Relaxed structures: amorphous La69Hf26Zr5 oxide

A learned potential made each cell by melting and quenching, and DFT then relaxed it at 0 K.

A cell of the glass, with its volume free (Hf10La26O63Zr2), relaxed in r2SCAN+rVV10:
101
Lattice="11.702 0 0 0 11.702 0 0 0 11.702" pbc="T T T"
O 1.654 5.465 0.261
O 3.556 8.799 0.283
O 4.224 3.95 0.519
La 8.785 8.183 1.041
Hf 5.728 5.2 1.071
O 10.407 2.159 1.177
La 8.193 2.762 1.234
Hf 5.242 8.143 1.202
O 0.333 10.879 1.157
O 1.784 2.775 1.266
Hf 0.149 6.463 1.292
O 7.499 0.616 1.563
Hf 2.681 4.47 1.787
O 4.018 6.348 1.879
O 6.814 6.867 1.882
La 2.293 10.175 1.949
O 3.759 0.33 2.038
La 9.936 11.406 2
O 10.154 6.526 2.407
O 1.163 7.897 2.44
O 6.184 4.32 2.825
O 4.66 9.193 2.794
O 7.86 9.663 2.807
O 1.042 5.163 2.864
La 5.974 11.183 3.229
La 11.144 3.169 3.26
O 8.804 3.506 3.49
O 3.417 3.683 3.542
La 8.072 5.718 3.816
O 10.422 9.803 3.842
O 10.061 1.025 3.923
La 3.035 1.355 4.019
La 3.198 7.664 4.024
La 11.265 7.491 4.294
O 1.999 10.677 4.361
O 0.954 2.037 4.483
Hf 5.195 4.097 4.618
Hf 8.486 9.389 4.714
O 5.809 2.18 4.856
O 9.095 7.472 4.861
O 4.077 5.865 4.982
O 11.068 4.76 5.24
O 7.554 11.251 5.171
O 4.645 11.369 5.163
La 8.32 1.846 5.25
La 1.818 4.57 5.271
La 11.451 11.503 5.316
O 1.422 6.93 5.54
O 6.65 5.089 5.564
O 6.723 8.542 5.566
O 3.633 8.647 6.223
Hf 3.019 10.58 6.211
O 3.978 3.619 6.425
O 9.733 9.87 6.384
O 2.683 0.968 6.572
O 10.277 1.406 6.791
La 5.293 6.769 6.84
La 5.033 1.542 7.04
La 6.31 10.08 7.101
O 1.221 10.313 7.166
O 1.368 3.524 7.331
La 10.769 4.137 7.465
O 7.832 2.329 7.598
La 1.206 7.807 7.744
O 4.314 11.056 7.834
Hf 3.096 3.905 8.33
Hf 9.473 9.739 8.286
La 1.085 1.026 8.367
O 3.197 5.879 8.419
O 7.802 8.668 8.482
O 8.025 11.286 8.576
Hf 9.279 1.243 8.659
O 6.378 5.98 8.717
O 0.139 5.879 8.758
O 5.158 8.489 8.822
O 4.798 2.948 8.943
O 9.259 5.011 9.007
O 10.737 8.354 8.978
O 10.631 11.3 9.038
O 10.942 2.372 9.232
La 7.142 3.882 9.336
O 2.157 2.88 9.841
O 1.939 8.543 9.757
Zr 6.697 7.589 9.854
La 3.787 10.145 9.916
Zr 10.312 6.419 10.02
O 1.986 11.682 10.308
O 8.306 1.819 10.395
La 3.064 6.74 10.671
O 8.49 7.136 10.738
La 0.045 9.965 10.75
O 5.097 0.166 10.792
La 7.318 11.373 11.037
La 0.119 3.214 11.242
O 5.343 6.671 11.288
La 3.558 1.724 11.461
O 6.52 9.065 11.62
O 7.081 4.303 11.657
O 10.717 5.189 11.654
O 11.164 7.79 11.665
O 9.386 10.22 11.66

A cell of the glass, with its volume free (Hf10La26O63Zr2), relaxed in r2SCAN+rVV10:
101
Lattice="11.5883 0 0 0 11.5883 0 0 0 11.5883" pbc="T T T"
O 8.66 9.589 0.138
O 5.611 9.314 0.316
O 9.469 1.58 0.38
Hf 7.572 2.312 0.453
O 3.216 4.306 0.621
O 0.714 5.226 0.606
O 2.572 7.325 0.64
O 1.482 10.506 0.627
O 3.897 1.107 0.708
O 5.694 3.342 0.676
O 5.954 6.184 0.747
O 10.883 8.203 1.405
O 8.31 3.992 1.574
O 1.649 2.081 1.692
La 10.302 5.665 1.686
La 5.706 11.285 1.794
Zr 2.341 0.192 1.908
Hf 3.858 2.874 1.936
O 8.369 7.108 1.931
Hf 6.559 4.77 2.018
Hf 2.237 5.634 1.953
Hf 9.1 9.063 2.041
La 5.345 7.954 2.219
La 1.368 8.643 2.269
O 10.218 10.802 2.317
O 7.223 1.447 2.432
O 3.636 10.05 2.46
O 7.089 9.654 2.723
La 9.482 1.31 3.039
O 0.682 6.321 3.044
O 5.322 3.643 3.213
O 3.462 6.873 3.171
O 3.806 1.32 3.325
O 2.708 4.078 3.282
O 6.335 6.014 3.559
O 1.355 11.372 3.65
O 9.874 4.966 4.128
O 9.109 8.873 4.088
La 5.811 1.888 4.714
La 1.778 2.044 4.733
La 8.339 6.702 4.658
O 1.234 8.673 4.668
O 5.62 11.053 4.735
O 8.767 11.46 4.748
Hf 7.346 9.946 4.818
O 10.796 2.17 4.855
La 4.351 5.395 4.879
La 3.187 9.917 4.862
La 10.966 10.12 4.918
O 6.615 8.134 5.3
O 7.867 2.622 5.528
La 0.401 6.464 5.5
Hf 9.708 3.716 5.706
O 4.342 3.257 6.117
O 2.748 0.097 6.225
O 10.382 8.106 6.181
O 8.297 5.25 6.528
O 2.452 5.661 6.471
O 11.047 4.752 6.695
O 3.979 8.578 6.731
O 7.376 10.288 6.848
O 1.647 2.638 6.892
La 8.701 0.648 6.987
O 5.022 5.871 7.127
O 10.877 10.712 7.155
La 5.005 10.995 7.303
Hf 3.047 3.834 7.729
La 6.454 7.7 7.688
O 9.358 2.828 7.838
La 6.801 3.805 7.792
Hf 3.267 7.036 7.894
O 6.295 1.198 7.994
Hf 10.39 8.878 8.111
La 1.466 0.605 8.212
O 11.282 7.08 8.408
La 9.751 5.391 8.636
O 8.573 8.45 8.842
O 4.815 3.642 8.93
O 5.672 9.649 9.004
O 2.635 5.339 9.118
O 2.191 8.246 9.057
O 3.488 11.391 9.18
O 9.233 0.254 9.294
O 2.585 2.465 9.29
O 7.209 5.802 9.254
O 4.649 7.313 9.398
Zr 9.768 2.2 9.817
O 11.267 9.378 9.859
O 10.867 3.861 10.039
La 7.467 10.56 9.995
O 0.072 1.232 10.142
La 4.718 1.609 10.059
O 7.852 2.978 10.171
La 3.743 9.306 10.444
La 4.654 5.334 10.517
La 0.606 7.219 10.536
O 9.852 6.36 10.946
La 7.854 7.259 11.013
La 1.229 3.185 11.065
O 6.556 0.673 11.369
La 10.837 10.956 11.421

A cell of the glass, with its volume free (Hf9La26O61Zr2), relaxed in r2SCAN+rVV10:
98
Lattice="11.5111 0 0 0 11.5111 0 0 0 11.5111" pbc="T T T"
O 7.085 10.894 0.07
O 3.49 11.144 0.143
Hf 11.345 5.957 0.178
O 9.502 7.157 0.459
O 7.549 3.494 0.616
O 9.449 1.464 0.843
O 10.139 4.355 0.848
O 0.895 1.591 0.904
O 3.417 4.42 1.364
La 5.548 7.85 1.495
O 9.318 9.737 1.628
La 5.496 3.389 1.77
O 1.604 9.819 1.771
La 11.19 11.221 1.763
O 0.107 6.862 2.029
Hf 9.133 3.032 2.154
La 1.316 3.427 2.224
O 3.276 7.543 2.158
Hf 9.673 7.832 2.405
La 7.434 11.09 2.41
O 6.018 1.337 2.653
O 7.651 7.776 2.723
La 3.435 11.147 2.72
O 5.759 5.908 2.773
O 3.001 1.901 2.946
O 5.402 9.84 2.882
Hf 1.501 8.153 2.98
O 7.649 3.951 3.169
O 10.748 3.375 3.379
O 8.781 1.41 3.515
O 11.06 8.922 3.581
La 3.585 5.679 3.731
O 9.467 6.34 3.87
O 0.332 0.111 3.992
Zr 7.473 5.929 3.959
O 4.885 3.653 4.275
O 2.238 9.443 4.444
O 1.65 6.78 4.455
O 2.012 3.942 4.632
La 6.893 2.357 4.779
Hf 3.363 2.437 4.874
O 4.266 0.512 5.142
La 10.672 1.743 5.174
La 11.342 5.635 5.215
La 5.47 9.049 5.154
Zr 0.275 9.978 5.267
O 6.863 7.112 5.502
O 4.233 6.919 5.583
O 7.382 4.551 5.676
O 7.427 9.954 5.792
O 1.994 1.592 6.21
O 8.558 1.977 6.415
O 0.036 8.201 6.373
O 10.447 11.067 6.444
O 11.032 3.614 6.594
O 4.248 3.041 6.847
La 2.523 7.944 6.826
Hf 3.266 11.492 6.847
La 5.496 5.345 6.869
O 1.608 10.436 6.859
La 8.387 8.018 7.047
O 9.893 6.248 7.071
O 4.283 9.749 7.083
La 8.165 11.455 7.394
La 8.841 4.122 7.511
O 1.245 5.906 7.53
La 1.657 3.436 7.625
Hf 11.321 7.162 8.339
O 7.223 6.43 8.432
O 6.389 0.925 8.565
O 6.436 3.814 8.592
O 4.277 6.637 8.555
La 0.019 10.793 8.648
O 3.653 0.684 8.69
Hf 5.018 2.49 8.701
O 9.95 8.726 8.708
O 1.242 8.573 8.889
O 6.932 9.144 9.096
O 0.905 1.649 9.203
O 3.329 3.553 9.425
O 9.291 0.107 9.453
Hf 5.795 7.476 9.485
O 9.027 3.345 9.693
O 10.57 5.94 9.809
La 5.256 10.772 10.045
La 7.626 1.642 10.652
La 10.931 2.56 10.712
O 4.548 8.581 10.741
La 9.024 9.56 10.741
O 5.171 2.022 10.791
La 8.219 5.296 10.819
La 3.19 5.443 10.783
La 2.725 1.652 10.874
O 11.433 10.292 10.982
O 6.1 6.366 11.121
O 1.508 6.918 11.133
La 2.086 9.142 11.086
O 1.074 4.285 11.34

A cell of the glass, with its volume free (Hf10La26O63Zr2), relaxed in r2SCAN+rVV10:
101
Lattice="11.7499 0 0 0 11.7499 0 0 0 11.7499" pbc="T T T"
O 1.396 6.47 0.123
La 11.024 8.006 0.101
La 9.772 2.179 0.252
La 4.32 4.592 0.266
La 1.896 11.746 0.278
Hf 5.733 1.447 0.543
O 2.081 2.463 0.46
O 5.185 6.96 0.498
O 7.506 2.38 0.744
Hf 8.62 10.428 1.016
O 7.433 8.633 1.112
O 0.826 9.604 1.2
O 6.823 11.364 1.319
O 4.107 0.32 1.358
La 2.691 8.091 1.354
La 0.364 4.695 1.641
O 9.908 0.088 1.724
O 7.729 6.146 1.783
O 5.202 2.818 2.03
O 10.916 6.609 1.987
O 9.975 9.247 2.011
O 2.876 4.621 2.146
O 4.755 9.016 2.167
O 9.753 3.399 2.256
O 0.845 0.433 2.411
Zr 6.105 7.521 2.408
La 7.36 3.905 2.549
La 2.783 2.265 2.719
Hf 11.555 10.494 2.688
O 5.484 5.693 3.204
La 5.153 11.016 3.228
O 2.467 6.955 3.362
La 9.376 7.415 3.436
La 10.791 1.712 3.469
O 0.735 3.184 3.617
Hf 3.653 5.376 3.862
O 7.039 7.975 4.13
O 1.094 9.921 4.161
O 3.635 0.766 4.369
O 10.274 10.954 4.394
O 7.078 3.759 4.924
O 3.608 3.721 4.991
O 3.838 9.767 5.004
O 6.365 11.692 5.147
O 9.155 5.754 5.152
La 2.147 7.919 5.393
O 11.015 8.181 5.381
O 9.846 2.094 5.489
O 4.076 6.484 5.574
Hf 2.582 11.279 5.551
O 0.722 0.388 5.708
La 5.266 2.071 5.851
La 6.535 6.096 5.865
Hf 11.452 10.189 5.859
La 8.484 0.122 6.027
O 1.082 5.901 6.092
Hf 8.699 3.634 6.204
La 0.516 2.719 6.349
Zr 10.835 6.281 6.345
La 5.58 9.804 6.743
O 1.525 9.819 6.801
O 10.571 4.313 6.891
O 7.652 2.072 7.01
O 3.83 11.693 7.048
La 3.067 4.904 7.292
O 6.632 7.787 7.441
O 10.284 10.586 7.419
O 2.288 2.878 7.735
O 5.358 5.069 7.703
O 7.542 10.531 7.655
O 8.083 4.707 7.77
O 10.109 6.982 7.999
O 5.127 2.027 8.09
O 11.395 2.102 8.381
O 2.899 7.467 8.468
La 8.615 8.716 8.683
O 4.647 10.069 8.948
Hf 4.437 0.441 9.031
O 0.698 5.096 8.985
La 2.217 9.701 9.058
La 10.115 0.513 9.19
La 6.741 3.296 9.169
La 5.192 6.844 9.17
La 10.069 4.759 9.303
O 2.632 0.425 9.774
O 8.937 2.565 9.848
La 1.312 2.704 9.944
Hf 1.686 6.492 9.865
O 0.624 8.255 9.935
O 3.359 5.308 10.005
O 6.859 8.18 10.226
O 5.755 0.219 10.555
O 6.587 5.295 10.615
O 11.629 0.761 10.841
O 9.293 6.749 10.769
O 5.015 2.716 10.919
O 9.176 10.205 10.901
O 11.213 3.902 11.33
O 3.172 9.547 11.318
La 5.479 9.803 11.404
Hf 7.488 6.783 11.57

A cell of the glass, with its volume free (Hf10La26O63Zr2), relaxed in r2SCAN+rVV10:
101
Lattice="11.4866 0 0 0 11.4866 0 0 0 11.4866" pbc="T T T"
La 10.385 4.832 0.009
Hf 6.695 2.72 0.221
Hf 8.937 8.739 0.191
La 4.772 8.607 0.287
La 9.481 0.963 0.508
La 1.173 10.288 0.471
O 6.641 0.555 0.605
O 11.166 2.745 0.581
O 7.956 4.266 0.571
La 3.54 4.739 0.618
La 3.984 0.97 0.821
O 2.313 2.733 0.868
O 1.031 5.643 0.866
O 9.103 6.794 0.968
O 7.14 9.102 1.044
O 9.867 10.203 1.277
O 6.237 6.263 1.353
O 3.356 7.136 1.425
O 3.752 10.274 1.411
O 5.102 3.025 1.533
O 1.396 0.362 2.201
O 7.587 2.276 2.266
Hf 7.982 5.55 2.296
O 0.954 9.03 2.43
O 10.14 1.332 2.651
La 0.812 2.623 2.723
La 6.779 10.622 2.745
La 1.478 6.802 2.858
O 9.503 4.237 3.037
O 3.371 4.962 3.075
O 4.936 0.789 3.281
La 4.985 6.571 3.268
Hf 5.874 2.631 3.36
La 10.843 10.581 3.41
O 6.622 4.633 3.607
O 5.23 9.055 3.645
La 2.929 10.646 3.653
O 8.299 6.886 3.803
Hf 8.945 2.413 3.923
O 0.808 4.854 4.194
O 8.685 10.022 4.294
O 7.284 1.349 4.642
O 2.142 1.912 4.603
O 2.839 8.195 4.748
O 10.27 1.269 5.096
O 5.05 3.126 5.146
La 10.239 5.316 5.128
O 0.963 10.545 5.094
La 2.858 4.071 5.288
O 10.721 7.783 5.269
Zr 8.642 8.184 5.323
Hf 4.722 8.711 5.629
O 8.706 3.541 5.729
O 4.869 6.585 5.737
O 4.003 10.601 5.933
O 6.733 8.977 5.98
La 5.269 1.076 6.234
La 6.529 4.87 6.326
La 1.212 8.613 6.317
La 8.61 11.466 6.255
La 0.846 1.078 6.404
O 8.411 6.555 6.568
O 1.353 3.307 6.891
O 9.219 9.281 7.265
O 10.749 4.953 7.366
O 4.043 4.597 7.587
O 4.228 8.538 7.663
O 10.102 0.881 7.786
O 3.701 1.517 7.848
O 6.252 3.002 7.81
O 1.195 10.392 7.888
O 6.835 11.477 7.908
O 1.97 6.524 8.003
La 9.204 3.086 8.213
Hf 4.092 6.543 8.155
O 6.124 6.5 8.326
La 6.854 8.86 8.3
Zr 1.044 4.538 8.392
La 9.815 6.853 8.474
La 3.379 10.712 8.797
Hf 4.531 3.045 8.896
La 10.578 10.472 9.038
O 11.352 3.152 9.42
O 8.797 5.019 9.476
O 0.017 5.855 9.74
O 2.504 3.614 9.772
O 8.172 7.842 9.948
O 5.524 10.074 9.937
Hf 6.81 0.192 9.982
O 5.231 1.538 10.237
O 4.001 6.561 10.164
O 8.008 1.976 10.253
O 8.487 10.543 10.33
La 6.893 5.894 10.513
O 2.694 9.217 10.479
O 2.444 0.605 10.559
O 5.462 4.019 10.572
La 1.605 7.207 10.588
O 10.921 8.636 10.574
O 11.349 0.465 10.693
Hf 1.14 2.176 10.727

A cell of the glass, with its volume free (Hf10La26O61Zr), relaxed in r2SCAN+rVV10:
98
Lattice="11.516 0 0 0 11.516 0 0 0 11.516" pbc="T T T"
Hf 9.782 8.952 0.028
O 0.968 3.521 0.334
O 8.683 4.141 0.32
La 3.151 5.188 0.537
O 1.034 0.806 0.624
O 3.793 2.634 0.697
O 0.128 9.388 0.818
O 0.725 6.345 1.033
La 10.32 2.587 1.074
La 4.956 8.789 1.107
O 6.939 7.515 1.426
Hf 1.621 8.11 1.555
O 5.211 11.448 1.572
Hf 2.011 2.285 1.741
O 5.28 4.817 1.925
O 9.121 9.325 1.936
O 3.27 7.088 2.137
La 7.564 0.02 2.224
O 9.79 0.718 2.211
O 2.346 9.901 2.527
Zr 5.085 2.93 2.574
O 2.219 4.122 2.722
La 0.086 10.812 2.693
O 6.92 2.324 2.923
Hf 7.908 8.067 3.058
O 0.725 1.704 3.199
O 3.469 1.652 3.153
O 10.024 3.909 3.21
O 6.432 9.517 3.219
La 0.275 5.608 3.34
O 0.63 7.936 3.371
La 4.064 10.997 3.659
O 9.356 6.656 3.907
La 4.326 6.028 3.951
La 7.883 4.626 4.199
O 6.638 6.793 4.266
La 10.084 1.85 4.394
O 4.762 3.703 4.412
O 8.26 0.198 4.654
O 4.011 8.416 4.797
O 8.572 8.933 4.89
La 2.451 2.856 5.056
O 2.128 5.774 5.135
O 11.161 10.873 5.091
La 1.836 8.376 5.336
O 8.441 2.944 5.626
La 6.099 8.926 5.685
O 5.243 11.236 5.661
O 2.403 0.529 5.791
Hf 9.475 7.329 5.89
O 0.251 2.425 6.046
Hf 9.222 10.535 5.961
O 11.431 7.171 6.33
La 6.872 1.338 6.453
O 9.052 5.428 6.456
Hf 0.564 0.399 6.68
O 9.969 0.693 6.937
O 6.153 4.669 6.946
O 7.746 7.609 7.089
O 9.973 9.041 7.187
O 1.275 10.09 7.396
O 7.718 10.689 7.356
O 2.686 3.285 7.455
La 9.875 3.28 7.561
La 1.498 5.473 7.571
La 3.824 11.2 7.595
Hf 7.476 5.759 7.845
O 2.145 7.716 7.798
O 5.02 9.129 7.801
O 5.228 1.413 8.177
Hf 0.145 8.495 8.154
O 8.058 2.016 8.496
La 4.711 3.718 8.459
O 0.429 0.775 8.7
O 0.104 4.115 8.846
La 7.071 9.075 9.087
O 8.573 4.706 9.171
O 6.352 6.705 9.233
O 0.015 6.818 9.17
La 9.57 0.215 9.269
La 3.921 7.623 9.401
O 3.077 5.239 9.529
La 1.505 2.507 9.722
O 3.1 0.556 9.807
O 10.998 9.595 9.784
O 10.044 2.262 10.297
Hf 7.94 2.904 10.347
O 6.046 3.568 10.415
O 5.37 9.785 10.555
La 10.71 5.431 10.679
O 8.493 10.139 10.674
La 1.492 10.616 10.653
La 5.17 0.832 10.946
O 9.141 7.191 11.045
O 2.639 8.663 11.3
O 7.525 1.262 11.413
O 4.739 6.772 11.383
La 6.869 5.795 11.475
